Relaxed structures from a DFT study of interstitial H in amorphous In-Ga-Zn oxide (In:Ga:Zn = 2:1:2)

They can include metastable forms and reference structures, such as a clean host or a free molecule. Learned potentials proposed many of the starting structures, and made any amorphous part.

A periodic cell (Ga14HIn28O91Zn28, charge +1), relaxed in r2SCAN:
162
Lattice="12.7228 0 0 0 12.7228 0 0 0 12.7228" pbc="T T T"
O 4.902 8.989 0.163
Ga 4.535 10.829 0.195
Zn 8.848 0.905 0.28
Zn 0.901 6.754 0.29
Ga 1.741 12.48 0.315
In 8.197 3.783 0.369
O 12.589 2.447 0.527
O 7.741 9.197 0.523
O 5.125 1.1 0.559
O 3.428 3.684 0.62
In 8.58 7.055 0.574
O 2.797 10.999 0.617
H 4.159 0.957 0.735
Ga 1.707 2.713 0.694
Zn 1.312 9.593 0.714
O 7.855 12.082 0.92
O 12.443 8.168 1.11
Ga 11.32 12.304 1.083
O 9.411 5.196 1.185
O 2.448 1.114 1.334
O 6.379 4.343 1.288
O 10.48 10.601 1.271
Ga 8.62 10.549 1.442
O 0.357 11.964 1.42
O 6.566 6.914 1.476
O 2.454 6.868 1.579
O 7.78 2.045 1.714
In 4.981 3.012 1.894
Zn 2.942 5.094 1.947
O 10.366 0.853 2.004
In 5.96 8.862 2.039
O 5.277 11.035 1.957
In 6.382 0.208 2.148
Zn 11.655 2.428 2.177
O 1.484 3.848 2.301
O 9.651 7.658 2.373
Ga 11.49 7.869 2.639
O 1.757 9.549 2.735
Zn 1.186 0.072 3.007
Zn 3.534 10.71 2.975
Ga 2.603 7.932 3.071
In 9.89 5.409 3.157
O 4.37 4.808 3.283
In 6.295 5.846 3.326
O 8.626 10.298 3.279
O 5.092 1.58 3.364
O 10.504 3.411 3.422
O 11.802 6.229 3.373
O 4.239 8.749 3.391
In 8.952 1.857 3.484
O 0.226 1.687 3.646
O 6.816 8.036 3.806
Zn 10.538 10.822 3.755
O 7.473 0.319 3.958
Ga 1.274 3.185 3.964
Zn 8.7 8.345 3.954
O 11.654 9.138 3.954
O 12.197 11.822 3.953
O 2.732 12.106 4.049
Zn 0.63 10.271 4.129
O 8.084 5.278 4.166
Zn 3.528 1.115 4.546
O 2.118 7.008 4.626
Zn 0.207 6.124 4.899
Zn 3.481 5.458 4.998
In 7.795 11.304 5.05
Zn 6.252 1.575 5.081
O 5.835 10.612 5.069
O 10.083 1.446 5.203
O 2.546 2.656 5.177
O 0.315 4.23 5.17
In 11.965 0.685 5.266
Zn 11.171 3.407 5.364
O 5.265 6.289 5.351
In 5.493 8.485 5.36
O 7.696 2.726 5.483
O 9.475 7.683 5.556
O 9.751 10.71 5.611
Zn 8.311 4.539 5.973
In 11.149 8.826 6.009
O 0.784 9.975 6.049
O 4.819 0.724 6.079
In 4.322 11.311 6.303
O 12.594 7.306 6.412
In 1.879 8.25 6.443
O 10.149 4.488 6.547
O 3.816 9.107 6.572
Zn 8.816 1.68 6.698
O 2.729 5.171 6.817
O 8.014 12.535 6.849
O 12.315 2.24 6.877
In 1.38 3.465 6.98
Zn 8.294 7.367 6.977
O 11.782 12.344 7.009
In 5.555 5.356 7.201
O 6.668 8.511 7.185
O 7.587 5.628 7.541
O 2.886 12.099 7.542
In 0.918 11.489 7.562
In 9.908 11.458 7.604
O 5.193 3.425 7.75
O 10.689 9.534 7.88
In 4.177 1.516 7.952
Zn 12.629 6.661 8.246
O 5.39 11.024 8.179
O 9.87 1.952 8.312
Ga 6.88 12.118 8.286
Ga 11.687 1.155 8.431
In 10.74 3.914 8.439
O 0.061 4.737 8.369
O 2.383 2.434 8.53
Ga 2.883 5.993 8.498
O 4.582 6.656 8.474
O 1.762 7.498 8.453
In 4.899 8.751 8.598
O 6.166 0.977 8.886
Zn 7.677 9.176 8.874
O 0.592 0.408 9.011
O 8.97 7.673 8.995
O 8.206 11.018 9.006
O 0.393 10.325 9.148
Zn 6.413 3.042 9.164
Zn 3.775 11.439 9.436
O 10.679 12.434 9.364
O 8.125 3.691 9.486
Ga 10.467 8.728 9.485
In 8.266 5.757 9.747
O 3.372 9.624 9.754
O 11.965 7.642 9.858
O 3.736 0.558 9.984
Ga 1.957 1.246 10.049
O 11.882 2.614 9.963
O 2.493 5.038 9.966
O 10.321 5.279 9.954
O 6.365 8.57 10.108
Zn 8.896 2.055 10.162
In 1.414 8.914 10.175
In 0.668 4.094 10.34
In 12.327 11.717 10.557
Zn 9.227 11.821 10.616
O 10.188 10.044 10.779
O 5.491 2.863 10.915
O 7.962 0.544 11.042
In 5.753 0.752 11.081
Ga 11.274 6.319 11.085
In 3.812 4.01 11.241
O 1.286 0.05 11.359
O 1.966 2.731 11.365
O 5.509 11.39 11.5
Zn 6.519 9.549 11.666
Zn 11.405 2.015 11.792
O 0.017 5.507 11.815
O 7.718 5.694 11.78
O 4.416 5.942 11.766
O 0.199 10.134 11.87
O 10.983 0.013 12.034
O 9.499 2.54 12.039
O 10.198 7.473 12.011
O 1.922 8.114 12.002
Zn 3.715 7.591 12.246
In 11.153 9.269 12.484
Zn 5.973 5.775 12.71

A periodic cell (Ga14HIn28O91Zn28, charge +1), relaxed in HSE06:
162
Lattice="12.7228 0 0 0 12.7228 0 0 0 12.7228" pbc="T T T"
O 4.885 8.994 0.179
Ga 4.527 10.836 0.223
Zn 8.836 0.905 0.288
Zn 0.878 6.77 0.29
Ga 1.732 12.48 0.307
In 8.215 3.776 0.384
O 12.589 2.475 0.531
O 7.717 9.196 0.547
O 5.128 1.1 0.574
O 3.426 3.67 0.631
In 8.579 7.059 0.571
O 2.785 11.003 0.612
H 4.165 0.965 0.749
Ga 1.705 2.713 0.704
Zn 1.292 9.604 0.715
O 7.847 12.083 0.942
O 12.423 8.179 1.117
Ga 11.308 12.291 1.06
O 6.381 4.303 1.202
O 9.399 5.205 1.183
O 10.459 10.598 1.233
O 2.436 1.11 1.321
O 0.343 11.972 1.406
O 6.566 6.897 1.491
Ga 8.61 10.548 1.452
O 2.436 6.864 1.588
O 7.799 2.048 1.735
In 4.997 3.021 1.887
Zn 2.955 5.092 1.949
O 10.367 0.839 1.992
In 5.944 8.846 2.034
O 5.272 11.038 1.972
In 6.379 0.212 2.155
Zn 11.648 2.41 2.18
O 1.501 3.844 2.315
O 9.639 7.657 2.37
Ga 11.471 7.877 2.641
O 1.749 9.545 2.743
Zn 1.172 0.079 2.992
Zn 3.523 10.711 2.982
In 9.884 5.401 3.143
Ga 2.599 7.936 3.068
O 4.405 4.833 3.272
O 8.636 10.309 3.288
O 5.103 1.603 3.358
O 10.488 3.412 3.415
In 6.299 5.877 3.352
O 11.771 6.244 3.391
O 4.234 8.748 3.385
In 8.957 1.847 3.49
O 0.215 1.69 3.655
O 6.796 8.048 3.808
Zn 10.539 10.827 3.787
Zn 8.686 8.348 3.944
O 7.47 0.316 3.957
Ga 1.271 3.178 3.968
O 11.639 9.134 3.971
O 12.2 11.824 3.962
O 2.721 12.125 4.023
Zn 0.623 10.268 4.144
O 8.085 5.286 4.154
Zn 3.538 1.109 4.548
O 2.124 7.018 4.63
Zn 0.211 6.124 4.895
Zn 3.495 5.482 5.005
Zn 6.256 1.582 5.08
O 5.852 10.61 5.104
In 7.797 11.318 5.053
O 10.102 1.44 5.19
O 2.536 2.643 5.175
O 0.321 4.23 5.169
In 11.974 0.681 5.269
Zn 11.178 3.407 5.351
O 5.276 6.293 5.371
In 5.495 8.492 5.372
O 7.718 2.717 5.475
O 9.442 7.693 5.561
O 9.731 10.709 5.625
Zn 8.324 4.533 5.963
In 11.121 8.792 6.007
O 4.821 0.722 6.088
O 0.831 9.98 6.054
In 4.349 11.307 6.332
O 12.597 7.318 6.405
In 1.886 8.255 6.444
O 10.158 4.468 6.552
O 3.826 9.097 6.573
Zn 8.844 1.676 6.695
O 2.729 5.159 6.816
O 12.327 2.234 6.876
O 8.026 12.54 6.851
In 1.394 3.451 6.971
Zn 8.276 7.365 6.995
O 11.798 12.341 7.003
In 5.565 5.361 7.215
O 6.649 8.5 7.198
O 7.589 5.614 7.541
O 2.888 12.067 7.532
In 9.926 11.447 7.601
In 0.922 11.481 7.564
O 5.206 3.428 7.728
O 10.704 9.526 7.866
In 4.195 1.525 7.953
Zn 12.639 6.659 8.235
O 5.411 11.028 8.183
O 9.889 1.966 8.323
Ga 6.896 12.125 8.285
Ga 11.698 1.152 8.429
In 10.785 3.906 8.425
O 0.084 4.733 8.369
O 1.77 7.492 8.443
O 2.395 2.414 8.504
Ga 2.88 5.978 8.492
O 4.577 6.643 8.476
In 4.894 8.732 8.601
O 6.167 0.972 8.891
Zn 7.664 9.183 8.885
O 0.6 0.407 9.007
O 8.96 7.675 8.997
O 8.222 11.021 8.989
Zn 6.384 3.047 9.182
O 0.414 10.332 9.159
O 10.699 12.422 9.349
Zn 3.776 11.433 9.409
O 8.087 3.697 9.526
Ga 10.463 8.726 9.47
In 8.288 5.745 9.741
O 3.372 9.614 9.733
O 11.95 7.636 9.84
O 10.332 5.273 9.923
O 3.736 0.551 9.967
Ga 1.967 1.249 10.039
O 11.903 2.623 9.964
O 2.505 5.019 9.958
O 6.345 8.599 10.11
Zn 8.891 2.072 10.172
In 1.428 8.916 10.166
In 0.678 4.1 10.343
In 12.344 11.724 10.553
Zn 9.243 11.829 10.6
O 10.169 10.022 10.769
O 5.437 2.839 10.902
O 7.958 0.546 11.045
In 5.745 0.748 11.078
Ga 11.269 6.319 11.066
In 3.8 4.011 11.264
O 1.29 0.056 11.351
O 1.966 2.736 11.358
O 5.497 11.405 11.534
Zn 6.492 9.561 11.679
Zn 11.411 2.024 11.796
O 0.014 5.517 11.793
O 7.736 5.741 11.762
O 4.393 5.931 11.809
O 0.179 10.139 11.865
O 10.991 0.015 12.015
O 9.497 2.543 12.05
O 10.213 7.463 12.023
O 1.906 8.12 11.992
Zn 3.696 7.589 12.268
In 11.145 9.268 12.466
Zn 5.996 5.779 12.682

A periodic cell (Ga14HIn28O91Zn28, charge -1), relaxed in r2SCAN:
162
Lattice="12.7228 0 0 0 12.7228 0 0 0 12.7228" pbc="T T T"
Zn 5.955 5.701 0.006
O 4.891 9.084 0.095
Ga 4.487 11.002 0.177
Zn 8.924 0.901 0.291
Zn 0.913 6.784 0.271
In 8.191 3.757 0.443
Ga 2.112 12.45 0.378
O 5.597 1.203 0.493
O 7.767 9.178 0.517
O 12.548 2.536 0.552
O 3.376 3.681 0.605
In 8.546 7.046 0.585
Ga 1.663 2.713 0.746
O 2.774 10.737 0.935
O 7.988 12.056 0.916
Zn 1.013 9.84 1.029
O 12.431 8.173 1.142
Ga 11.417 12.27 1.12
O 9.379 5.207 1.229
O 10.546 10.56 1.278
O 6.334 4.296 1.356
O 6.524 6.91 1.45
O 0.461 11.869 1.392
O 2.31 1.161 1.549
Ga 8.679 10.504 1.452
O 2.405 6.861 1.603
In 4.945 2.796 1.674
O 7.983 2.072 1.767
Zn 2.967 5.093 1.949
O 5.344 11.051 1.91
In 5.904 8.88 1.982
In 6.468 0.195 2.099
O 10.48 0.804 2.073
Zn 11.682 2.431 2.232
O 1.474 3.878 2.346
O 9.644 7.666 2.382
Ga 11.479 7.895 2.683
O 1.599 9.461 2.943
Zn 3.477 10.69 2.909
Zn 1.206 0.107 2.991
Ga 2.558 7.911 3.087
In 9.873 5.418 3.194
O 5.112 1.575 3.339
O 4.317 4.878 3.326
In 6.251 5.798 3.287
O 8.659 10.301 3.299
O 11.774 6.254 3.427
O 4.194 8.764 3.354
In 9.029 1.835 3.538
O 10.538 3.438 3.472
O 0.229 1.706 3.707
O 6.778 8.05 3.754
Zn 10.541 10.859 3.8
O 7.516 0.31 3.945
Zn 8.658 8.34 3.948
Ga 1.322 3.179 3.998
O 11.604 9.157 4.01
O 12.205 11.852 3.979
O 2.742 12.069 4.057
O 8.051 5.304 4.179
Zn 0.609 10.325 4.293
Zn 3.568 1.075 4.535
O 2.106 6.996 4.671
Zn 0.215 6.106 4.92
Zn 6.269 1.604 5.018
Zn 3.477 5.486 5.007
O 5.845 10.605 5.094
In 7.793 11.311 5.067
O 2.561 2.599 5.217
O 0.355 4.221 5.217
In 12.026 0.694 5.332
O 10.137 1.445 5.26
In 5.477 8.491 5.327
Zn 11.208 3.417 5.392
O 5.268 6.316 5.378
O 7.738 2.712 5.477
O 9.413 7.682 5.567
O 9.75 10.723 5.651
Zn 8.295 4.535 5.976
In 11.096 8.801 6.039
O 4.902 0.712 6.061
O 0.743 9.975 6.177
In 4.301 11.324 6.291
O 12.556 7.293 6.424
In 1.856 8.253 6.444
O 10.139 4.481 6.555
O 3.8 9.115 6.559
Zn 8.825 1.673 6.721
O 2.765 5.15 6.841
O 12.337 2.243 6.948
O 8.03 12.537 6.868
In 1.426 3.435 7.022
Zn 8.23 7.338 6.982
O 11.821 12.348 7.071
In 5.496 5.312 7.193
O 6.645 8.523 7.175
O 2.822 12.292 7.306
O 7.536 5.601 7.54
In 9.934 11.463 7.64
O 5.186 3.357 7.668
In 0.975 11.512 7.655
In 4.141 1.427 7.935
O 10.657 9.513 7.909
O 5.373 11.043 8.178
O 9.886 1.922 8.333
Zn 12.615 6.652 8.257
Ga 6.883 12.12 8.295
In 10.75 3.889 8.436
O 0.057 4.73 8.392
O 1.747 7.499 8.432
Ga 11.706 1.137 8.501
Ga 2.864 6.004 8.515
O 4.574 6.638 8.492
O 2.394 2.415 8.584
In 4.884 8.736 8.564
O 6.186 0.964 8.927
Zn 7.656 9.167 8.874
O 8.926 7.636 8.998
O 8.206 11 9
O 0.608 0.399 9.125
Zn 6.38 3.011 9.112
O 0.383 10.334 9.204
O 8.1 3.657 9.441
O 10.715 12.396 9.421
Ga 10.419 8.688 9.499
O 3.381 9.619 9.745
In 8.229 5.711 9.754
Zn 4.108 11.364 9.792
O 2.468 5.009 9.949
O 10.286 5.244 9.948
O 11.912 7.606 9.856
O 3.765 0.522 9.951
O 11.863 2.601 9.987
Ga 2.009 1.196 10.135
O 6.341 8.547 10.093
Zn 8.897 2.062 10.174
In 1.414 8.916 10.193
In 0.657 4.069 10.367
Zn 9.232 11.784 10.628
In 12.392 11.725 10.664
O 10.125 9.989 10.804
O 5.454 2.912 10.852
O 8.033 0.53 11.042
Ga 11.252 6.27 11.084
In 5.829 0.807 11.166
In 3.784 4.025 11.23
O 1.946 2.705 11.393
O 5.559 11.341 11.366
O 1.361 0.004 11.486
O 1.954 7.783 11.744
Zn 6.508 9.549 11.657
Zn 11.401 2.028 11.83
O 12.694 5.462 11.842
O 7.707 5.647 11.797
O 4.415 5.939 11.781
O 0.217 10.038 11.898
O 9.502 2.564 12.041
O 10.177 7.419 12.018
O 11.035 0.017 12.087
Zn 3.773 7.674 12.137
In 11.135 9.209 12.467
H 3.765 12.537 12.513

A periodic cell (Ga14HIn28O91Zn28, charge -1), relaxed in HSE06:
162
Lattice="12.7228 0 0 0 12.7228 0 0 0 12.7228" pbc="T T T"
O 4.871 9.079 0.115
Ga 4.476 11.006 0.196
Zn 8.897 0.907 0.296
Zn 0.893 6.797 0.268
Ga 2.098 12.448 0.369
O 5.627 1.167 0.494
In 8.213 3.762 0.459
O 7.751 9.176 0.535
O 12.547 2.567 0.551
O 3.388 3.642 0.624
In 8.551 7.057 0.578
Ga 1.658 2.712 0.759
O 2.76 10.744 0.931
O 7.986 12.053 0.941
Zn 0.992 9.85 1.027
O 12.408 8.183 1.144
Ga 11.396 12.258 1.092
O 9.378 5.223 1.221
O 10.527 10.553 1.241
O 6.347 4.279 1.319
O 0.436 11.865 1.378
O 2.276 1.149 1.537
O 6.536 6.906 1.458
Ga 8.673 10.497 1.461
In 4.99 2.771 1.631
O 2.39 6.85 1.608
O 7.992 2.085 1.776
Zn 2.993 5.081 1.949
O 5.339 11.043 1.917
In 5.885 8.867 1.984
In 6.463 0.169 2.113
O 10.476 0.796 2.053
Zn 11.672 2.417 2.227
O 1.492 3.874 2.355
O 9.634 7.669 2.378
Ga 11.463 7.905 2.685
O 1.583 9.452 2.941
Zn 3.452 10.685 2.907
Zn 1.179 0.107 2.976
Ga 2.551 7.912 3.082
In 9.871 5.416 3.176
O 5.119 1.583 3.319
O 4.336 4.956 3.334
In 6.259 5.825 3.296
O 4.182 8.767 3.35
O 8.662 10.307 3.307
O 11.746 6.273 3.448
In 9.027 1.834 3.538
O 10.52 3.443 3.458
O 0.211 1.712 3.712
O 6.752 8.055 3.757
Zn 10.539 10.859 3.829
O 7.517 0.306 3.942
Zn 8.638 8.341 3.936
Ga 1.317 3.171 3.998
O 11.59 9.154 4.027
O 12.201 11.853 3.992
O 2.718 12.082 4.026
O 8.055 5.313 4.16
Zn 0.606 10.324 4.303
Zn 3.572 1.059 4.529
O 2.106 7.019 4.68
Zn 0.222 6.113 4.919
Zn 6.268 1.61 5.008
Zn 3.494 5.535 5.023
O 5.865 10.601 5.131
In 7.796 11.326 5.075
O 10.149 1.447 5.241
O 2.543 2.577 5.213
O 0.361 4.225 5.211
In 12.026 0.695 5.332
In 5.483 8.493 5.346
Zn 11.214 3.422 5.37
O 5.287 6.325 5.42
O 7.75 2.708 5.463
O 9.373 7.69 5.571
O 9.73 10.722 5.664
Zn 8.308 4.534 5.961
In 11.061 8.763 6.032
O 4.902 0.71 6.06
O 0.811 9.996 6.177
In 4.338 11.314 6.336
O 12.558 7.314 6.419
In 1.867 8.266 6.451
O 10.15 4.466 6.554
O 3.818 9.106 6.571
Zn 8.847 1.676 6.715
O 2.759 5.142 6.84
O 12.343 2.244 6.946
O 8.044 12.548 6.87
In 1.438 3.422 7.008
Zn 8.209 7.336 7.003
O 11.839 12.35 7.061
In 5.51 5.308 7.215
O 6.628 8.515 7.196
O 2.843 12.276 7.308
O 7.543 5.584 7.542
In 9.958 11.451 7.636
O 5.182 3.36 7.671
In 0.991 11.52 7.652
In 4.144 1.421 7.932
O 10.674 9.504 7.892
Zn 12.629 6.657 8.247
O 5.408 11.047 8.191
O 9.899 1.945 8.341
Ga 6.908 12.134 8.299
In 10.8 3.885 8.415
O 0.08 4.732 8.391
O 1.761 7.493 8.423
Ga 11.716 1.139 8.498
Ga 2.861 5.984 8.51
O 4.571 6.615 8.505
O 2.4 2.401 8.56
In 4.879 8.706 8.574
O 6.186 0.958 8.94
Zn 7.642 9.18 8.886
O 8.914 7.638 9
O 8.229 11.006 8.983
O 0.615 0.402 9.117
Zn 6.336 3.009 9.147
O 0.417 10.347 9.204
O 10.735 12.389 9.4
O 8.048 3.661 9.489
Ga 10.413 8.685 9.482
In 8.251 5.697 9.747
O 3.387 9.617 9.72
O 11.894 7.599 9.835
Zn 4.133 11.358 9.787
O 3.764 0.518 9.938
O 10.296 5.233 9.916
O 11.883 2.609 9.985
O 2.478 4.997 9.951
Ga 2.017 1.2 10.127
O 6.327 8.568 10.097
Zn 8.892 2.081 10.181
In 1.437 8.926 10.182
In 0.664 4.074 10.367
Zn 9.255 11.795 10.614
In 12.411 11.729 10.652
O 10.114 9.972 10.789
O 5.408 2.886 10.877
O 8.034 0.53 11.044
Ga 11.245 6.27 11.061
In 5.828 0.794 11.168
In 3.767 4.021 11.255
O 1.944 2.711 11.387
O 5.541 11.341 11.384
O 1.364 0.006 11.474
O 1.937 7.808 11.745
Zn 6.479 9.543 11.676
Zn 11.402 2.034 11.831
O 12.689 5.472 11.815
O 7.723 5.686 11.782
O 4.386 5.915 11.85
O 0.2 10.042 11.883
O 10.189 7.414 12.021
O 11.043 0.016 12.061
O 9.497 2.57 12.052
Zn 3.741 7.651 12.189
In 11.132 9.209 12.444
H 3.763 12.545 12.517
Zn 5.983 5.705 12.712

A periodic cell (Ga14HIn28O91Zn28, charge +1), relaxed in r2SCAN:
162
Lattice="12.7228 0 0 0 12.7228 0 0 0 12.7228" pbc="T T T"
O 4.926 9.031 0.12
Ga 4.594 10.911 0.21
Zn 8.836 0.904 0.293
In 8.18 3.819 0.3
Zn 0.947 6.713 0.325
O 5.26 0.722 0.351
Ga 1.775 12.497 0.361
O 12.522 2.539 0.536
O 3.365 3.742 0.517
In 8.573 7.041 0.6
O 7.751 9.158 0.555
O 2.829 11.011 0.6
Ga 1.646 2.763 0.699
Zn 1.344 9.56 0.688
O 7.893 12.037 0.902
In 5.088 2.668 1.021
O 6.285 4.28 1.095
O 12.415 8.153 1.109
Ga 11.312 12.296 1.075
O 9.395 5.166 1.22
O 10.487 10.588 1.247
O 2.321 1.167 1.417
O 0.347 11.951 1.415
O 6.557 6.852 1.504
Ga 8.644 10.514 1.458
O 7.73 2.044 1.682
O 2.293 6.742 1.723
O 10.337 0.875 1.954
Zn 3.069 5.026 1.988
In 5.894 8.799 2.014
O 5.294 10.968 1.977
In 6.358 0.137 2.079
Zn 11.61 2.436 2.204
H 3.796 1.146 2.321
O 1.517 3.85 2.312
O 9.628 7.656 2.391
Ga 11.47 7.882 2.646
O 1.737 9.546 2.712
O 4.588 1.465 2.837
Zn 1.136 0.102 3.016
Zn 3.504 10.694 2.963
Ga 2.569 7.916 3.065
In 9.855 5.397 3.193
O 8.654 10.346 3.311
O 4.317 5.064 3.412
In 6.241 5.858 3.396
O 11.747 6.246 3.43
O 4.206 8.733 3.401
In 8.858 1.852 3.487
O 10.475 3.37 3.567
O 0.179 1.741 3.655
O 6.792 8.06 3.801
O 7.245 0.373 3.937
Zn 10.52 10.89 3.873
Ga 1.327 3.18 3.962
Zn 8.67 8.368 3.951
O 11.615 9.154 3.98
O 12.184 11.851 3.976
O 2.716 12.122 3.987
Zn 0.613 10.29 4.103
O 8.041 5.26 4.176
Zn 3.535 1.086 4.612
O 2.094 7.119 4.702
Zn 0.274 6.198 4.862
In 7.755 11.358 5.021
O 9.862 0.911 5.066
Zn 3.479 5.623 5.061
O 5.802 10.62 5.113
In 11.882 0.767 5.234
O 2.498 2.577 5.236
O 0.427 4.307 5.165
Zn 11.313 3.645 5.38
In 5.479 8.511 5.367
Zn 6.482 1.405 5.536
O 7.818 2.717 5.467
O 5.31 6.353 5.486
O 9.414 7.631 5.545
O 9.641 10.645 5.703
Zn 8.3 4.553 5.988
In 11.08 8.755 6.006
O 0.811 10.058 6.028
O 4.833 0.748 6.063
O 12.573 7.318 6.422
In 4.294 11.296 6.35
In 1.836 8.34 6.476
Zn 8.968 1.625 6.646
O 10.137 4.518 6.564
O 3.812 9.121 6.645
O 7.713 12.681 6.736
O 12.235 2.314 6.826
O 2.763 5.168 6.841
In 1.41 3.458 6.989
Zn 8.226 7.335 6.967
O 11.787 12.415 6.997
O 6.674 8.55 7.193
In 5.513 5.283 7.252
O 2.824 12.324 7.292
In 0.943 11.576 7.525
O 7.559 5.596 7.577
In 9.999 11.409 7.614
O 5.157 3.36 7.822
O 10.838 9.518 7.902
In 4.088 1.416 7.969
Zn 12.618 6.652 8.239
O 9.854 1.954 8.303
O 5.322 11.022 8.258
Ga 6.831 12.123 8.27
Ga 11.678 1.172 8.442
In 10.734 3.923 8.443
O 0.045 4.729 8.356
O 1.736 7.534 8.449
Ga 2.856 6.039 8.486
O 4.583 6.62 8.532
O 2.374 2.462 8.581
In 4.941 8.7 8.582
O 6.12 0.972 8.929
O 8.979 7.674 8.948
Zn 7.71 9.208 8.851
O 8.238 11.059 8.876
O 0.587 0.455 9.023
O 0.585 10.409 9.154
Zn 6.318 3.034 9.291
O 10.71 12.415 9.357
Ga 10.464 8.697 9.479
O 8.032 3.686 9.599
In 8.242 5.769 9.754
Zn 3.993 11.239 9.848
O 2.388 5.114 9.949
O 11.974 7.633 9.874
O 3.689 0.434 9.962
O 11.821 2.616 9.955
O 10.3 5.288 9.952
O 3.48 9.368 9.999
Ga 1.965 1.236 10.088
O 6.43 8.546 10.091
Zn 8.878 2.044 10.152
In 1.34 8.867 10.213
In 0.616 4.082 10.344
In 12.379 11.729 10.561
Zn 9.265 11.806 10.609
O 10.156 10.015 10.759
O 7.994 0.497 11.002
In 5.794 0.681 11.057
O 5.38 2.856 11.084
Ga 11.264 6.308 11.109
In 3.739 4.145 11.163
O 1.921 2.744 11.348
O 1.283 0.073 11.41
O 5.462 11.271 11.352
O 4.428 6.073 11.621
Zn 3.832 7.874 11.691
Zn 6.56 9.475 11.688
Zn 11.379 2.009 11.809
O 0.003 5.5 11.827
O 7.704 5.743 11.783
O 0.194 10.096 11.835
O 11.003 0.002 12.013
O 9.471 2.529 12.028
O 10.175 7.464 12.005
O 1.942 8.081 12.029
In 11.147 9.253 12.478
Zn 5.901 5.843 12.685

A periodic cell (Ga14HIn28O91Zn28, charge +1), relaxed in HSE06:
162
Lattice="12.7228 0 0 0 12.7228 0 0 0 12.7228" pbc="T T T"
O 4.915 9.024 0.127
Ga 4.577 10.893 0.221
Zn 8.841 0.907 0.314
In 8.194 3.805 0.327
Zn 0.923 6.735 0.325
O 5.312 0.779 0.357
Ga 1.774 12.504 0.356
O 12.521 2.562 0.54
O 3.353 3.743 0.52
In 8.57 7.042 0.598
O 7.732 9.159 0.579
O 2.82 11.016 0.61
Ga 1.639 2.768 0.706
Zn 1.31 9.582 0.695
O 7.899 12.036 0.915
O 6.289 4.239 1.026
In 5.052 2.679 1.064
O 12.391 8.17 1.113
Ga 11.308 12.28 1.05
O 9.381 5.175 1.225
O 10.473 10.581 1.208
O 2.318 1.173 1.403
O 0.341 11.954 1.397
O 6.556 6.839 1.511
Ga 8.641 10.512 1.47
O 7.771 2.057 1.714
O 2.281 6.752 1.723
O 10.347 0.856 1.939
Zn 3.062 5.038 1.997
In 5.883 8.787 2.008
O 5.293 10.974 1.969
In 6.368 0.139 2.07
Zn 11.598 2.417 2.205
H 3.797 1.134 2.339
O 1.53 3.843 2.327
O 9.616 7.661 2.385
Ga 11.45 7.896 2.649
O 1.721 9.543 2.72
O 4.585 1.464 2.841
Zn 1.115 0.105 3.002
Zn 3.492 10.698 2.958
Ga 2.564 7.925 3.062
In 9.85 5.393 3.185
O 8.661 10.356 3.321
O 4.338 5.087 3.404
In 6.245 5.891 3.421
O 4.201 8.741 3.387
In 8.856 1.858 3.511
O 11.715 6.269 3.45
O 10.464 3.378 3.564
O 0.165 1.741 3.662
O 6.767 8.07 3.801
O 7.243 0.366 3.926
Zn 8.651 8.373 3.938
Zn 10.518 10.894 3.916
Ga 1.313 3.172 3.968
O 11.6 9.151 4.004
O 12.187 11.849 3.985
O 2.696 12.135 3.958
Zn 0.612 10.288 4.131
O 8.042 5.273 4.17
Zn 3.518 1.066 4.633
O 2.099 7.128 4.702
Zn 0.28 6.198 4.856
In 7.75 11.373 5.027
O 9.884 0.924 5.064
Zn 3.488 5.638 5.062
O 5.814 10.616 5.145
In 11.891 0.758 5.241
O 2.477 2.566 5.236
O 0.427 4.308 5.164
Zn 11.315 3.64 5.377
In 5.479 8.517 5.38
Zn 6.481 1.4 5.536
O 7.83 2.711 5.453
O 5.313 6.361 5.498
O 9.369 7.639 5.548
O 9.618 10.663 5.723
Zn 8.312 4.544 5.982
In 11.05 8.696 5.998
O 0.888 10.072 6.038
O 4.824 0.743 6.07
O 12.581 7.326 6.417
In 4.327 11.286 6.395
In 1.848 8.338 6.478
Zn 8.974 1.618 6.648
O 10.145 4.5 6.576
O 3.825 9.111 6.656
O 7.676 12.715 6.714
O 12.249 2.302 6.821
O 2.758 5.164 6.839
In 1.418 3.451 6.984
Zn 8.201 7.331 6.989
O 11.819 12.403 6.994
O 6.652 8.54 7.206
In 5.517 5.287 7.256
O 2.847 12.303 7.307
In 0.969 11.574 7.535
O 7.553 5.581 7.576
In 10.057 11.372 7.622
O 5.183 3.353 7.763
O 10.842 9.472 7.881
In 4.103 1.418 7.97
Zn 12.628 6.649 8.234
O 9.877 1.948 8.306
O 5.355 11.023 8.272
Ga 6.852 12.139 8.265
Ga 11.692 1.167 8.439
In 10.761 3.909 8.439
O 0.058 4.723 8.357
O 1.743 7.53 8.443
Ga 2.853 6.026 8.482
O 4.578 6.606 8.531
O 2.387 2.451 8.556
In 4.932 8.681 8.596
Zn 7.696 9.225 8.848
O 8.266 11.071 8.833
O 6.125 0.967 8.937
O 0.599 0.459 9.025
O 8.957 7.668 8.957
O 0.58 10.412 9.154
Zn 6.303 3.037 9.271
O 10.739 12.395 9.345
Ga 10.452 8.678 9.47
O 8.019 3.683 9.596
In 8.261 5.746 9.75
Zn 4.022 11.248 9.842
O 2.397 5.097 9.943
O 10.31 5.282 9.931
O 11.961 7.625 9.864
O 3.7 0.445 9.953
O 11.836 2.624 9.954
O 3.47 9.382 9.976
Ga 1.981 1.244 10.08
O 6.415 8.594 10.093
Zn 8.868 2.053 10.161
In 1.354 8.883 10.2
In 0.622 4.088 10.344
In 12.405 11.743 10.559
Zn 9.281 11.812 10.588
O 10.122 9.987 10.744
O 7.994 0.493 10.999
O 5.338 2.854 11.019
In 5.792 0.701 11.06
Ga 11.26 6.305 11.095
In 3.731 4.142 11.174
O 1.916 2.748 11.34
O 1.311 0.066 11.399
O 5.444 11.297 11.383
O 4.418 6.057 11.645
Zn 3.804 7.843 11.739
Zn 6.547 9.492 11.701
Zn 11.381 2.018 11.813
O 0 5.505 11.81
O 7.726 5.762 11.771
O 0.172 10.099 11.823
O 11.023 0.004 11.994
O 9.466 2.533 12.036
O 10.185 7.451 12.018
O 1.919 8.097 12.016
In 11.135 9.25 12.453
Zn 5.931 5.83 12.661
